Relaxed structures from a DFT study of W on Al's site in Al2O3 (R-3c)

They can include metastable forms and reference structures, such as a clean host or a free molecule. Learned potentials proposed many of the starting structures, and made any amorphous part.

A periodic cell (Al75O114W, charge +1, net moment 2 μB), relaxed in DD-r2SCAN (32.2% exact exchange):
190
Lattice="4.7188 10.8976 -4.2966 7.0782 -9.5354 -4.2966 -11.797 -1.3622 -4.2966" pbc="T T T"
O -0.719 -1.473 -11.819
O 1.638 0.109 -11.816
O -0.908 1.363 -11.815
Al 0.001 -0.002 -10.984
Al 0.003 -2.724 -10.504
Al -2.346 1.367 -10.507
Al 2.353 1.354 -10.512
O -1.637 -5.342 -9.67
O -3.805 -4.091 -9.665
O 0.914 -4.085 -9.669
O -1.633 -2.84 -9.669
O 3.083 -2.833 -9.667
O -3.976 -1.266 -9.671
O 0.72 -1.252 -9.671
O 5.446 -1.252 -9.668
O -1.446 -0.001 -9.669
O 3.275 -0.004 -9.672
O -4.007 1.239 -9.679
O 5.445 1.244 -9.685
O 0.724 1.251 -9.666
O -1.636 2.834 -9.663
O 3.08 2.835 -9.678
O -3.792 4.091 -9.662
O 0.912 4.082 -9.667
O -1.632 5.339 -9.663
Al 4.731 2.727 -8.951
Al -4.72 -5.451 -8.826
Al 0.001 -5.447 -8.837
Al -2.345 -1.373 -8.831
Al 2.353 -1.366 -8.836
Al 7.086 -1.362 -8.831
Al -4.66 2.733 -8.797
Al -0.004 2.718 -8.829
Al -2.357 6.811 -8.827
Al -4.717 -8.172 -8.352
Al -2.361 -4.089 -8.354
Al 2.359 -4.085 -8.355
Al -0.01 -0.002 -8.363
Al 4.723 -0.031 -8.383
Al 9.45 -0.01 -8.367
Al -2.345 4.098 -8.351
Al 2.33 4.098 -8.378
Al -4.717 8.172 -8.353
Al -4.696 -0.029 -8.33
O 3.95 1.457 -7.56
O 6.232 2.689 -7.583
O 4.001 4.022 -7.563
O -0.913 -9.535 -7.521
O -3.08 -8.285 -7.52
O -5.44 -6.703 -7.513
O -0.722 -6.701 -7.522
O -3.274 -5.449 -7.519
O 1.445 -5.447 -7.525
O -5.442 -4.202 -7.515
O -0.723 -4.197 -7.522
O 3.993 -4.195 -7.515
O -3.083 -2.616 -7.519
O 1.636 -2.615 -7.519
O 6.35 -2.609 -7.514
O -5.634 -1.376 -7.503
O -0.915 -1.364 -7.523
O 3.803 -1.36 -7.518
O 8.522 -1.36 -7.52
O -3.075 -0.112 -7.518
O 1.622 -0.123 -7.524
O 6.351 -0.106 -7.517
O -5.445 1.464 -7.539
O -0.723 1.474 -7.521
O 8.746 1.465 -7.529
O -3.265 2.725 -7.517
O 1.448 2.727 -7.515
O -5.433 3.979 -7.506
O -0.719 3.978 -7.515
O 8.722 3.974 -7.518
O -7.805 5.566 -7.517
O -3.079 5.56 -7.516
O 1.636 5.561 -7.518
O -5.631 6.811 -7.519
O -0.913 6.812 -7.515
O -3.082 8.062 -7.52
Al -7.072 -6.813 -6.678
Al -2.361 -6.809 -6.698
Al 2.363 -6.808 -6.702
Al -4.716 -2.734 -6.676
Al -0.002 -2.723 -6.689
Al 4.713 -2.727 -6.679
Al 9.435 -2.72 -6.677
Al 2.282 1.332 -6.674
Al 7.158 1.318 -6.699
Al -7.08 1.36 -6.678
Al -2.355 1.359 -6.676
Al -4.714 5.454 -6.677
Al -0.003 5.453 -6.678
Al 4.72 5.539 -6.692
Al -2.358 9.532 -6.701
Al 2.374 -9.537 -6.22
Al -4.719 -5.45 -6.206
Al -0.003 -5.436 -6.22
Al 4.719 -5.447 -6.207
Al -7.074 -1.366 -6.189
Al -2.362 -1.365 -6.207
Al 2.356 -1.372 -6.209
Al 7.073 -1.378 -6.201
Al -9.446 2.721 -6.191
Al -4.719 2.73 -6.193
Al -0.015 2.735 -6.199
W 4.735 2.715 -6.195
Al -2.36 6.811 -6.206
Al 2.347 6.817 -6.209
Al 7.093 6.815 -6.202
O 3.093 -8.059 -5.384
O 0.922 -6.802 -5.389
O 5.631 -6.809 -5.37
O -1.64 -5.557 -5.376
O 3.081 -5.554 -5.372
O 7.797 -5.557 -5.361
O -8.712 -3.975 -5.368
O -3.997 -3.979 -5.37
O 0.721 -3.976 -5.372
O 5.439 -3.981 -5.365
O -6.164 -2.728 -5.364
O -1.446 -2.723 -5.376
O 3.271 -2.724 -5.368
O -8.714 -1.472 -5.371
O -3.996 -1.475 -5.371
O 0.72 -1.472 -5.372
O 5.438 -1.488 -5.362
O -6.355 0.112 -5.374
O -1.646 0.109 -5.371
O 3.074 0.118 -5.376
O 0.878 1.349 -5.371
O -8.523 1.361 -5.372
O -3.81 1.362 -5.375
O -6.357 2.613 -5.376
O -1.644 2.616 -5.369
O -3.995 4.199 -5.367
O 0.706 4.207 -5.362
O 3.283 5.446 -5.381
O -1.451 5.454 -5.366
O 0.722 6.702 -5.367
O 5.444 6.724 -5.375
O 3.084 8.281 -5.373
O 0.916 9.537 -5.371
O 5.662 1.248 -5.335
O 2.951 2.615 -5.314
O 5.498 4.284 -5.33
Al 4.73 -8.177 -4.543
Al -2.362 -4.079 -4.541
Al 2.355 -4.08 -4.535
Al 4.688 -0.062 -4.492
Al -9.44 -0.001 -4.537
Al -4.717 -0.003 -4.539
Al -0.018 -0.007 -4.533
Al -2.363 4.089 -4.531
Al 2.321 4.124 -4.5
Al 4.722 8.188 -4.534
Al 2.393 -6.792 -4.086
Al -4.72 -2.726 -4.057
Al 0.002 -2.712 -4.071
Al 4.722 -2.746 -4.054
Al -7.078 1.362 -4.063
Al -2.361 1.364 -4.057
Al -0.018 5.455 -4.054
Al 2.326 1.362 -4.028
Al 4.722 5.477 -4.032
O 1.634 -5.346 -3.22
O -0.922 -4.064 -3.233
O 3.802 -4.094 -3.218
O -3.085 -2.833 -3.222
O 1.635 -2.838 -3.224
O -5.44 -1.252 -3.227
O -0.724 -1.251 -3.227
O 3.991 -1.266 -3.216
O -3.273 0 -3.226
O 1.439 -0.006 -3.218
O 3.991 1.25 -3.231
O -5.442 1.252 -3.226
O -0.728 1.252 -3.22
O -3.083 2.837 -3.226
O 1.619 2.842 -3.196
O -0.92 4.09 -3.217
O 3.806 4.087 -3.234
O 1.629 5.347 -3.219
Al -2.357 -1.362 -2.392
Al 2.353 -1.367 -2.379
Al -0.013 2.726 -2.376
Al 0 0.003 -1.91
O 0.916 -1.358 -1.074
O -1.633 -0.114 -1.08
O 0.72 1.472 -1.07

A periodic cell (Al75O114W, net moment 3 μB), relaxed in DD-r2SCAN (32.2% exact exchange):
190
Lattice="4.7188 10.8976 -4.2966 7.0782 -9.5354 -4.2966 -11.797 -1.3622 -4.2966" pbc="T T T"
O -0.728 -1.474 -11.811
O 1.635 0.112 -11.821
O -0.913 1.364 -11.819
Al -0.002 -0.001 -10.984
Al 0.005 -2.725 -10.501
Al -2.359 1.362 -10.504
Al 2.359 1.362 -10.515
O -1.635 -5.332 -9.663
O -3.803 -4.081 -9.661
O 0.914 -4.088 -9.664
O -1.633 -2.833 -9.667
O 3.08 -2.837 -9.672
O -3.991 -1.251 -9.674
O 0.723 -1.252 -9.672
O 5.442 -1.251 -9.672
O -1.446 -0.001 -9.672
O 3.273 0 -9.676
O -3.992 1.252 -9.666
O 0.722 1.251 -9.676
O 5.441 1.252 -9.672
O -1.638 2.836 -9.672
O 3.081 2.835 -9.676
O -3.804 4.083 -9.665
O 0.913 4.086 -9.672
O -1.638 5.339 -9.664
Al -4.725 -5.438 -8.821
Al 0.002 -5.448 -8.827
Al -2.358 -1.363 -8.833
Al 2.361 -1.363 -8.845
Al 7.077 -1.361 -8.833
Al -4.714 2.723 -8.827
Al -0.002 2.723 -8.845
Al 4.718 2.726 -8.845
Al -2.36 6.808 -8.827
Al -2.358 -4.088 -8.355
Al 2.356 -4.087 -8.356
Al -4.711 0.001 -8.352
Al -0.006 0 -8.363
Al 4.72 -0.005 -8.363
Al 9.437 0.002 -8.355
Al -2.359 4.089 -8.356
Al 2.362 4.091 -8.363
Al -4.718 -8.165 -8.348
Al -4.727 8.17 -8.348
O -0.915 -9.538 -7.524
O -3.08 -8.284 -7.524
O -5.447 -6.701 -7.509
O -0.722 -6.703 -7.522
O -3.273 -5.445 -7.514
O 1.445 -5.449 -7.518
O -5.444 -4.203 -7.515
O -0.722 -4.199 -7.519
O 3.987 -4.193 -7.517
O -3.072 -2.618 -7.518
O 1.631 -2.618 -7.523
O 6.355 -2.611 -7.522
O -5.584 -1.392 -7.526
O -0.913 -1.361 -7.521
O 3.807 -1.378 -7.542
O 8.522 -1.351 -7.518
O -3.079 -0.112 -7.522
O 1.638 -0.117 -7.54
O 6.353 -0.11 -7.521
O -5.419 1.482 -7.513
O -0.738 1.478 -7.542
O 4 1.477 -7.54
O 8.715 1.475 -7.519
O -3.266 2.729 -7.517
O 1.439 2.726 -7.54
O 6.169 2.721 -7.523
O -5.438 3.978 -7.517
O -0.724 3.982 -7.523
O 4.008 3.986 -7.542
O 8.714 3.976 -7.518
O -7.796 5.56 -7.515
O -3.083 5.559 -7.518
O 1.636 5.557 -7.521
O -5.631 6.807 -7.509
O -0.917 6.811 -7.519
O -3.085 8.063 -7.522
Al -7.08 -6.813 -6.681
Al -2.36 -6.81 -6.687
Al 2.358 -6.81 -6.681
Al -4.704 -2.739 -6.681
Al -0.006 -2.727 -6.682
Al 4.721 -2.725 -6.686
Al 9.442 -2.704 -6.681
Al -7.047 1.39 -6.66
Al -2.362 1.359 -6.686
Al 2.359 1.362 -6.747
Al 7.083 1.358 -6.682
Al -4.717 5.448 -6.681
Al 0 5.455 -6.682
Al 4.717 5.451 -6.686
Al -2.359 9.535 -6.687
Al 2.356 -9.531 -6.205
Al -4.722 -5.453 -6.205
Al 0 -5.45 -6.207
Al 4.707 -5.44 -6.205
Al -7.048 -1.36 -6.189
Al -2.365 -1.368 -6.211
Al 2.358 -1.39 -6.231
Al 7.085 -1.364 -6.211
Al -9.455 2.749 -6.189
Al -4.705 2.73 -6.205
Al -0.024 2.739 -6.231
Al 4.743 2.737 -6.231
Al -2.361 6.811 -6.207
Al 2.357 6.818 -6.211
Al 7.075 6.796 -6.205
O 3.155 0.053 -5.452
O 0.827 1.326 -5.452
O 3.094 2.706 -5.452
O 3.083 -8.062 -5.367
O 0.915 -6.811 -5.375
O 5.623 -6.807 -5.368
O -1.638 -5.559 -5.375
O 3.078 -5.559 -5.368
O -8.715 -3.987 -5.368
O -3.997 -3.981 -5.371
O 0.721 -3.981 -5.37
O 5.437 -3.977 -5.367
O -6.161 -2.73 -5.366
O -1.448 -2.73 -5.377
O 3.271 -2.734 -5.373
O -8.714 -1.476 -5.382
O -3.992 -1.478 -5.365
O 0.721 -1.48 -5.375
O 5.456 -1.488 -5.374
O -1.658 0.104 -5.374
O -8.522 1.365 -5.382
O -3.804 1.365 -5.367
O 5.639 1.364 -5.375
O -6.347 2.62 -5.368
O -1.644 2.619 -5.373
O -3.995 4.2 -5.368
O 0.716 4.202 -5.375
O 5.449 4.2 -5.373
O -1.449 5.452 -5.37
O 3.278 5.469 -5.374
O 0.719 6.705 -5.377
O 5.443 6.697 -5.367
O 3.075 8.282 -5.365
O 0.909 9.537 -5.371
O 7.786 -5.542 -5.337
O -6.334 0.114 -5.337
Al 4.716 -8.172 -4.531
Al -2.361 -4.088 -4.536
Al 2.355 -4.091 -4.531
Al -9.438 0 -4.549
Al -4.707 -0.001 -4.524
Al -0.048 -0.035 -4.532
Al 4.772 -0.024 -4.532
Al -2.362 4.092 -4.531
Al 2.352 4.145 -4.532
Al 4.712 8.163 -4.524
Al 2.361 -6.813 -4.059
Al -4.722 -2.726 -4.058
Al -0.003 -2.732 -4.055
Al 4.715 -2.732 -4.059
Al -7.072 1.356 -4.051
Al -2.364 1.369 -4.059
W 2.359 1.362 -4.056
Al 4.726 5.449 -4.059
Al -0.006 5.455 -4.055
O 1.637 -5.348 -3.221
O -0.918 -4.089 -3.225
O 3.804 -4.091 -3.22
O 1.633 -2.86 -3.216
O -3.092 -2.842 -3.221
O -5.439 -1.255 -3.217
O -0.774 -1.28 -3.23
O 3.999 -1.253 -3.226
O 1.345 -0.153 -3.169
O -3.277 0.005 -3.219
O -0.726 1.249 -3.226
O 4.178 1.242 -3.169
O -5.44 1.256 -3.212
O -3.086 2.837 -3.22
O 1.553 2.997 -3.169
O -0.934 4.101 -3.216
O 3.803 4.09 -3.226
O 1.638 5.396 -3.23
Al -2.38 -1.369 -2.384
Al 2.367 -1.404 -2.363
Al -0.04 2.738 -2.363
Al -0.014 -0.028 -1.893
O -1.644 -0.112 -1.07
O 0.719 1.473 -1.085
O 0.905 -1.383 -1.041

A periodic cell (Al75O114W, charge +2, net moment 1 μB), relaxed in r2SCAN:
190
Lattice="4.7594 10.9914 -4.332 7.1392 -9.6175 -4.332 -11.8986 -1.3739 -4.332" pbc="T T T"
O -0.729 -1.488 -11.911
O 1.65 0.108 -11.91
O -0.927 1.37 -11.916
Al -0.004 0 -11.075
Al 0.003 -2.744 -10.585
Al -2.385 1.37 -10.592
Al 2.371 1.359 -10.589
O -1.459 0.001 -9.752
O -4.035 1.262 -9.752
O -1.657 2.859 -9.753
O -1.656 5.377 -9.75
O -1.652 -5.383 -9.741
O -3.835 -4.122 -9.741
O 0.922 -4.119 -9.748
O -1.65 -2.862 -9.743
O 3.107 -2.855 -9.75
O -4.031 -1.264 -9.746
O 0.728 -1.26 -9.744
O 5.486 -1.257 -9.746
O 3.299 0.006 -9.741
O 0.727 1.268 -9.745
O 5.485 1.268 -9.743
O 3.104 2.878 -9.747
O -3.843 4.12 -9.749
O 0.947 4.13 -9.73
Al -4.763 -5.497 -8.926
Al 0.004 -5.495 -8.939
Al -2.379 -1.371 -8.929
Al 2.38 -1.371 -8.907
Al 7.124 -1.362 -8.891
Al -4.76 2.745 -8.906
Al -0.029 2.734 -8.905
Al 4.774 2.751 -8.909
Al -2.393 6.857 -8.907
Al -4.772 -8.256 -8.435
Al -2.378 -4.12 -8.43
Al 2.398 -4.12 -8.438
Al -4.765 0.009 -8.432
Al 0.002 0.003 -8.426
Al 4.755 0.006 -8.414
Al 9.517 0.005 -8.398
Al 2.355 3.99 -8.38
Al -2.388 4.121 -8.425
Al -4.757 8.245 -8.414
O -0.929 -9.608 -7.571
O -3.124 -8.372 -7.587
O -5.491 -6.77 -7.581
O -0.727 -6.747 -7.577
O -3.291 -5.502 -7.562
O 1.477 -5.498 -7.595
O -5.486 -4.242 -7.584
O -0.722 -4.22 -7.566
O 4.036 -4.234 -7.584
O -3.111 -2.64 -7.567
O 1.669 -2.639 -7.587
O 6.412 -2.634 -7.577
O -5.684 -1.363 -7.584
O -0.925 -1.37 -7.586
O 3.842 -1.37 -7.578
O 8.597 -1.376 -7.581
O -3.115 -0.103 -7.587
O 1.649 -0.119 -7.576
O 6.408 -0.107 -7.581
O -5.49 1.488 -7.584
O -0.738 1.483 -7.584
O 4.02 1.498 -7.582
O 8.783 1.486 -7.583
O 1.436 2.706 -7.561
O -3.305 2.752 -7.585
O 6.206 2.757 -7.584
O -5.487 4.011 -7.58
O -0.73 4.006 -7.585
O 4.012 4.036 -7.596
O 8.784 4.006 -7.586
O -7.871 5.607 -7.581
O -3.103 5.611 -7.583
O -5.68 6.869 -7.58
O -0.908 6.872 -7.588
O -3.103 8.136 -7.578
O 1.648 5.552 -7.536
Al -2.392 -6.923 -6.796
Al -4.786 -2.732 -6.779
Al 0.041 -2.719 -6.782
Al -7.157 -6.882 -6.744
Al 2.405 -6.883 -6.746
Al 4.762 -2.75 -6.741
Al 9.518 -2.748 -6.736
Al 2.378 1.349 -6.719
Al -7.138 1.374 -6.74
Al -2.384 1.393 -6.745
Al 7.134 1.378 -6.743
Al -4.756 5.496 -6.745
Al -0.05 5.479 -6.708
Al 4.794 5.468 -6.701
Al -2.396 9.627 -6.726
Al 2.373 -9.615 -6.251
Al -4.802 -5.549 -6.296
Al 0.097 -5.49 -6.327
Al 4.763 -5.496 -6.259
Al -7.147 -1.362 -6.258
Al 2.401 -1.373 -6.258
Al 7.136 -1.373 -6.25
Al -2.411 -1.313 -6.304
Al -4.76 2.751 -6.259
Al -2.391 6.882 -6.251
Al -9.519 2.743 -6.25
Al -0.006 2.736 -6.245
Al 4.755 2.733 -6.25
Al 7.147 6.873 -6.25
Al 2.377 6.856 -6.092
O 3.107 -8.135 -5.417
O 0.921 -6.86 -5.423
O 5.68 -6.873 -5.417
O -1.609 -5.576 -5.447
O 3.108 -5.611 -5.421
O 7.869 -5.608 -5.411
O -8.789 -4.01 -5.41
O -4.083 -4.03 -5.447
O 0.72 -3.994 -5.41
O 5.488 -4.013 -5.417
O 3.303 -2.751 -5.415
O -6.225 -2.748 -5.416
O -1.454 -2.669 -5.424
O -8.788 -1.485 -5.41
O -4.037 -1.501 -5.404
O 0.739 -1.478 -5.418
O 5.489 -1.487 -5.41
O -6.409 0.111 -5.412
O -1.654 0.117 -5.42
O 3.111 0.11 -5.41
O -8.597 1.375 -5.406
O -3.837 1.376 -5.419
O 0.921 1.371 -5.407
O 5.679 1.37 -5.418
O -6.41 2.636 -5.416
O -1.652 2.639 -5.416
O 3.105 2.635 -5.415
O -4.028 4.236 -5.42
O 0.724 4.233 -5.412
O 5.483 4.226 -5.415
O -1.463 5.502 -5.414
O 3.307 5.483 -5.401
O 0.717 6.761 -5.407
O 5.487 6.754 -5.415
O 3.112 8.357 -5.411
O 0.926 9.612 -5.422
Al 4.757 -8.243 -4.574
W -2.354 -4.14 -4.561
Al 2.4 -4.13 -4.574
Al -9.52 -0.004 -4.577
Al -4.759 0.019 -4.576
Al -0.006 0.018 -4.575
Al 4.76 -0.002 -4.573
Al -2.382 4.12 -4.574
Al 2.373 4.102 -4.556
Al 4.776 8.247 -4.561
Al 2.381 -6.869 -4.093
Al -4.858 -2.694 -4.089
Al 0.102 -2.685 -4.081
Al 4.757 -2.749 -4.093
Al -7.137 1.372 -4.093
Al -2.378 1.375 -4.094
Al 2.38 1.368 -4.078
Al -0.006 5.491 -4.067
Al 4.764 5.492 -4.064
O 1.646 -5.38 -3.254
O 3.84 -4.128 -3.251
O -0.735 -1.272 -3.254
O -3.302 -0.008 -3.252
O -5.486 1.266 -3.251
O -0.73 1.256 -3.25
O -3.102 2.856 -3.253
O -0.874 -4.074 -3.216
O -3.136 -2.87 -3.239
O 1.684 -2.853 -3.24
O 4.039 -1.261 -3.244
O -5.505 -1.243 -3.238
O 1.456 -0.008 -3.246
O 4.029 1.263 -3.245
O 1.65 2.856 -3.245
O -0.922 4.118 -3.248
O 3.835 4.12 -3.242
O 1.651 5.385 -3.248
Al 2.397 -1.365 -2.393
Al -2.367 -1.332 -2.372
Al -0.002 2.744 -2.411
Al 0.014 0.004 -1.919
O 0.924 -1.376 -1.083
O -1.645 -0.114 -1.081
O 0.73 1.485 -1.085

A periodic cell (Al75O114W, charge +1, net moment 2 μB), relaxed in r2SCAN:
190
Lattice="4.7594 10.9914 -4.332 7.1392 -9.6175 -4.332 -11.8986 -1.3739 -4.332" pbc="T T T"
O -0.727 -1.486 -11.917
O 1.651 0.11 -11.915
O -0.919 1.374 -11.913
Al -0.001 -0.003 -11.077
Al 0.003 -2.749 -10.588
Al -2.368 1.378 -10.59
Al 2.371 1.363 -10.6
O 0.726 -1.264 -9.752
O 3.302 -0.007 -9.755
O -4.037 1.251 -9.756
O 5.491 1.255 -9.763
O 3.101 2.859 -9.763
O -1.651 -5.387 -9.749
O -3.838 -4.127 -9.745
O 0.923 -4.12 -9.746
O -1.647 -2.865 -9.748
O 3.11 -2.859 -9.746
O -4.01 -1.279 -9.749
O 5.494 -1.263 -9.747
O -1.459 -0.002 -9.749
O 0.729 1.26 -9.747
O -1.65 2.858 -9.744
O -3.823 4.127 -9.739
O 0.918 4.117 -9.747
O -1.646 5.385 -9.742
Al 4.759 2.747 -9.031
Al -4.761 -5.499 -8.902
Al 0 -5.493 -8.911
Al -2.367 -1.385 -8.905
Al 2.373 -1.38 -8.913
Al 7.148 -1.374 -8.905
Al -0.005 2.74 -8.905
Al -4.699 2.754 -8.869
Al -2.377 6.869 -8.902
Al -4.76 -8.244 -8.42
Al -2.382 -4.124 -8.42
Al 2.38 -4.122 -8.42
Al -4.739 -0.025 -8.393
Al -0.012 -0.005 -8.432
Al 4.764 -0.035 -8.448
Al 9.528 -0.008 -8.432
Al -2.365 4.134 -8.417
Al 2.347 4.135 -8.449
Al -4.758 8.243 -8.42
O -0.922 -9.617 -7.584
O -3.109 -8.357 -7.585
O -5.488 -6.761 -7.576
O -0.729 -6.76 -7.584
O -3.304 -5.497 -7.582
O 1.456 -5.495 -7.585
O -5.489 -4.239 -7.577
O -0.73 -4.234 -7.583
O 4.028 -4.233 -7.576
O -3.109 -2.639 -7.58
O 1.65 -2.64 -7.581
O 6.405 -2.632 -7.576
O -5.682 -1.388 -7.563
O -0.923 -1.376 -7.585
O 3.834 -1.376 -7.58
O 8.595 -1.373 -7.582
O -3.101 -0.114 -7.578
O 1.634 -0.129 -7.589
O 6.405 -0.107 -7.577
O -5.488 1.48 -7.592
O -0.727 1.485 -7.582
O 3.981 1.459 -7.634
O 8.812 1.479 -7.589
O -3.29 2.749 -7.577
O 1.464 2.749 -7.577
O 6.264 2.718 -7.634
O -5.477 4.016 -7.563
O -0.723 4.011 -7.576
O 8.792 4.008 -7.58
O 4.032 4.066 -7.634
O -7.871 5.614 -7.578
O -3.104 5.609 -7.577
O 1.651 5.61 -7.58
O -5.68 6.87 -7.58
O -0.92 6.871 -7.576
O -3.108 8.131 -7.582
Al -2.383 -6.868 -6.758
Al 2.382 -6.868 -6.758
Al -2.38 9.613 -6.758
Al -7.134 -6.872 -6.735
Al -4.757 -2.758 -6.732
Al 4.755 -2.752 -6.735
Al -0.003 -2.747 -6.745
Al 9.517 -2.742 -6.733
Al 2.305 1.334 -6.745
Al 7.21 1.329 -6.744
Al -7.14 1.373 -6.735
Al -2.374 1.371 -6.733
Al -4.753 5.503 -6.732
Al -0.002 5.501 -6.735
Al 4.762 5.58 -6.744
Al 2.392 -9.62 -6.268
Al -4.761 -5.497 -6.255
Al -0.005 -5.484 -6.268
Al 4.759 -5.495 -6.255
Al -2.382 -1.377 -6.256
Al 2.377 -1.387 -6.258
Al -2.379 6.869 -6.255
Al 2.37 6.877 -6.258
Al -7.134 -1.378 -6.24
Al 7.135 -1.39 -6.249
Al -9.525 2.745 -6.24
W 4.759 2.748 -6.249
Al -4.759 2.754 -6.24
Al -0.012 2.759 -6.249
Al 7.154 6.874 -6.249
O 3.113 -8.129 -5.423
O 0.925 -6.864 -5.431
O 5.679 -6.869 -5.414
O -1.657 -5.605 -5.423
O 3.106 -5.603 -5.415
O 7.864 -5.606 -5.408
O -8.787 -4.009 -5.413
O -4.031 -4.013 -5.414
O 0.727 -4.011 -5.415
O 5.486 -4.016 -5.41
O -6.217 -2.752 -5.408
O -1.458 -2.746 -5.42
O 3.3 -2.749 -5.412
O -8.788 -1.484 -5.417
O -4.03 -1.488 -5.414
O 0.728 -1.485 -5.417
O 5.485 -1.501 -5.408
O -6.41 0.113 -5.418
O -1.657 0.11 -5.416
O 3.102 0.122 -5.424
O 5.725 1.269 -5.365
O -8.596 1.372 -5.418
O -3.84 1.374 -5.417
O 0.897 1.364 -5.418
O -6.412 2.635 -5.418
O -1.655 2.638 -5.413
O 2.997 2.65 -5.365
O -4.028 4.235 -5.408
O 0.717 4.243 -5.408
O 5.556 4.323 -5.365
O -1.462 5.5 -5.41
O 3.314 5.495 -5.424
O 0.729 6.759 -5.412
O 5.492 6.784 -5.417
O 3.11 8.355 -5.417
O 0.922 9.619 -5.415
Al 4.767 -8.247 -4.581
Al -2.382 -4.114 -4.581
Al 2.375 -4.115 -4.573
Al -9.522 -0.001 -4.579
Al -4.758 -0.003 -4.579
Al -0.016 -0.006 -4.573
Al -2.382 4.124 -4.57
Al 4.762 8.26 -4.573
Al 4.735 -0.056 -4.537
Al 2.343 4.17 -4.537
Al 2.407 -6.849 -4.117
Al 4.762 -2.768 -4.085
Al -4.76 -2.749 -4.088
Al 0.002 -2.736 -4.1
Al -7.14 1.373 -4.095
Al -2.381 1.376 -4.088
Al 2.348 1.368 -4.061
Al -0.019 5.502 -4.085
Al 4.77 5.526 -4.061
O -0.929 -4.1 -3.257
O 1.65 -2.862 -3.25
O -5.487 -1.262 -3.253
O -0.731 -1.261 -3.253
O -3.302 0 -3.251
O -5.49 1.262 -3.252
O 4.025 1.264 -3.26
O 3.841 4.125 -3.26
O 1.648 -5.391 -3.245
O 3.835 -4.129 -3.244
O -3.111 -2.858 -3.249
O 4.025 -1.274 -3.245
O 1.452 -0.007 -3.246
O -0.731 1.263 -3.248
O -3.109 2.86 -3.25
O 1.639 2.866 -3.231
O -0.926 4.124 -3.245
O 1.643 5.393 -3.245
Al -2.378 -1.373 -2.413
Al 2.374 -1.379 -2.401
Al -0.01 2.75 -2.4
Al -0.002 0.003 -1.924
O 0.924 -1.368 -1.084
O -1.649 -0.114 -1.088
O 0.726 1.485 -1.082
